Relaxed structures from a DFT study of Al(CH3)3 adsorbed on Al-terminated θ-CuAl2(001) precovered with 5.5 Cl per nm²

They can include metastable forms and reference structures, such as a clean host or a free molecule. Learned potentials proposed many of the starting structures, and made any amorphous part.

A slab (Al64Cl8Cu24), relaxed in rev-vdW-DF2 with the first 48 atoms held:
96
Lattice="12.0884 0 0 0 12.0884 0 0 0 27.5" pbc="T T F"
Al 3.979 0.957 6
Al 10.023 0.957 6
Al 0.957 2.065 6
Al 7.001 2.065 6
Al 5.088 3.979 6
Al 11.132 3.979 6
Al 2.065 5.088 6
Al 8.11 5.088 6
Al 3.979 7.001 6
Al 10.023 7.001 6
Al 0.957 8.11 6
Al 7.001 8.11 6
Al 5.088 10.023 6
Al 11.132 10.023 6
Al 2.065 11.132 6
Al 8.11 11.132 6
Cu 0 0 7.218
Cu 6.044 0 7.218
Cu 3.022 3.022 7.218
Cu 9.066 3.022 7.218
Cu 0 6.044 7.218
Cu 6.044 6.044 7.218
Cu 3.022 9.066 7.218
Cu 9.066 9.066 7.218
Al 2.065 0.957 8.435
Al 8.11 0.957 8.435
Al 5.088 2.065 8.435
Al 11.132 2.065 8.435
Al 0.957 3.979 8.435
Al 7.001 3.979 8.435
Al 3.979 5.088 8.435
Al 10.023 5.088 8.435
Al 2.065 7.001 8.435
Al 8.11 7.001 8.435
Al 5.088 8.11 8.435
Al 11.132 8.11 8.435
Al 0.957 10.023 8.435
Al 7.001 10.023 8.435
Al 3.979 11.132 8.435
Al 10.023 11.132 8.435
Cu 0 0 9.653
Cu 6.044 0 9.653
Cu 3.022 3.022 9.653
Cu 9.066 3.022 9.653
Cu 0 6.044 9.653
Cu 6.044 6.044 9.653
Cu 3.022 9.066 9.653
Cu 9.066 9.066 9.653
Al 8.167 5.154 10.692
Al 0.894 8.165 10.704
Al 5.149 9.969 10.7
Al 3.942 0.884 10.773
Al 9.99 0.923 10.842
Al 0.892 2.113 10.765
Al 5.171 3.935 10.775
Al 2.106 5.173 10.751
Al 11.091 10.038 10.789
Al 7.055 2.06 10.883
Al 11.108 3.977 10.851
Al 3.968 7.041 10.853
Al 10.034 7.048 10.881
Al 7.034 8.081 10.885
Al 2.055 11.112 10.875
Al 8.098 11.081 10.886
Cu 6.092 0.019 12.136
Cu 3.04 3.027 12.121
Cu 9.097 2.99 12.112
Cu 6.012 6.077 12.107
Cu 12.024 6.056 12.123
Cu 2.993 9.074 12.116
Cu 12.085 0.047 12.184
Cu 9.006 8.981 12.217
Al 2.139 0.911 12.938
Al 5.143 2.113 12.936
Al 0.926 3.963 12.885
Al 3.902 5.163 12.915
Al 9.836 5.214 13.016
Al 5.221 8.273 13.03
Al 0.732 9.873 13.001
Al 7.26 4.265 13.129
Al 10.012 11.046 13.075
Al 8.165 0.878 13.235
Al 1.723 7.284 13.174
Al 4.315 10.834 13.176
Al 10.789 1.767 13.48
Al 7.916 7.047 13.5
Al 10.969 7.967 13.499
Al 7.108 10.175 13.476
Cl 6.07 3.151 14.839
Cl 2.937 6.144 14.838
Cl 3.125 11.993 14.842
Cl 0.147 3.141 14.864
Cl 9.358 1.575 15.322
Cl 7.126 7.19 15.53
Cl 10.82 7.531 15.62
Cl 7.306 10.81 15.555
